Relaxed surfaces of TaY2AlC2 (P63/mmc)

Miller indices refer to the conventional cell with roughly a = 3.4 Å, c = 20.6 Å. A slab's termination, or an adsorbate's site, needn't be the most stable one. Unless it was free, the lattice is the bulk crystal's, which may come from another functional.

A (11-27) slab (16 Al, 32 C, 16 Ta and 32 Y atoms), relaxed in r2SCAN with the first 41 atoms held:
96
Lattice="5.7985 0 0 2.8992 24.1848 0 0 0 28.8652" pbc="T T F"
C 0.966 2.503 12.007
Y 3.866 12.932 12.043
Al 2.899 9.826 12.236
Y 3.866 6.72 12.429
C 6.765 17.15 12.465
Ta 2.899 3.577 12.602
C 1.933 14.19 12.739
Y 1.933 0.434 12.775
Al 5.798 21.513 12.968
C 4.832 4.652 13.197
Y 4.832 18.407 13.162
Ta 5.798 15.264 13.334
C 3.866 1.692 13.471
Y 6.765 12.121 13.507
Al 5.798 9.015 13.7
Y 0.966 5.909 13.894
C 3.866 16.339 13.93
Ta 5.798 2.766 14.067
C 4.832 13.379 14.203
Y 7.731 23.808 14.239
Al 2.899 20.702 14.433
Y 7.731 17.596 14.626
C 1.933 3.841 14.662
Ta 2.899 14.453 14.799
C 0.966 0.881 14.936
Y 3.866 11.31 14.972
Al 2.899 8.204 15.165
Y 3.866 5.098 15.358
C 6.765 15.528 15.394
Ta 2.899 1.955 15.531
C 1.933 12.568 15.668
Y 4.832 22.997 15.704
Al 5.798 19.891 15.897
C 4.832 3.03 16.126
Y 4.832 16.785 16.09
Ta 5.798 13.642 16.263
C 3.866 0.07 16.4
Y 6.765 10.499 16.436
Al 5.798 7.393 16.629
Y 0.966 4.287 16.822
C 3.866 14.717 16.858
Y 5.864 18.017 7.438
Y 5.73 5.569 8.174
C 4.591 16.584 8.487
Y 3.831 14.577 9.066
C 1.184 4.101 9.205
Ta 2.887 17.507 9.273
C 6.788 18.583 9.455
Y 1.949 2.096 9.798
C 1.968 15.771 9.868
Ta 2.909 5.029 9.975
Y 4.924 20.026 9.978
Al 1.938 10.849 10.087
C 4.798 6.116 10.19
Ta 5.809 16.829 10.473
C 3.818 3.288 10.57
Y 6.771 13.757 10.573
Y 0.91 7.571 10.7
Al 6.745 22.579 10.838
C 3.863 18.017 11.005
Ta 5.792 4.355 11.19
Al 5.407 10.367 11.248
C 4.843 14.956 11.224
Y 4.828 1.289 11.315
Y 7.697 19.316 11.621
C 1.927 5.516 11.726
Ta 2.882 16.034 11.974
Al 3.306 22.034 12.022
Al 3.238 19.439 16.731
Ta 5.781 1.187 16.887
C 4.828 11.707 17.133
Y 7.676 22.114 17.243
C 1.942 2.267 17.643
Al 2.513 6.846 17.625
Y 1.961 15.957 17.588
Ta 2.9 12.872 17.672
C 3.849 23.407 17.854
Y 3.81 9.653 18.156
Al 6.658 18.834 18.197
Y 3.87 3.472 18.288
C 6.725 13.936 18.299
Ta 2.895 0.401 18.399
C 1.901 11.093 18.671
Al 4.854 6.372 18.784
Ta 5.816 12.199 18.883
Al 4.024 18.26 18.89
Y 4.875 21.378 18.906
C 4.859 1.462 19.001
Y 4.827 15.136 19.103
C 6.787 22.822 19.42
Ta 2.876 23.917 19.59
C 4.088 13.078 19.66
Y 0.929 2.655 19.8
C 1.697 0.641 20.367
Y 2.8 11.644 20.69
Y 5.878 23.405 21.43
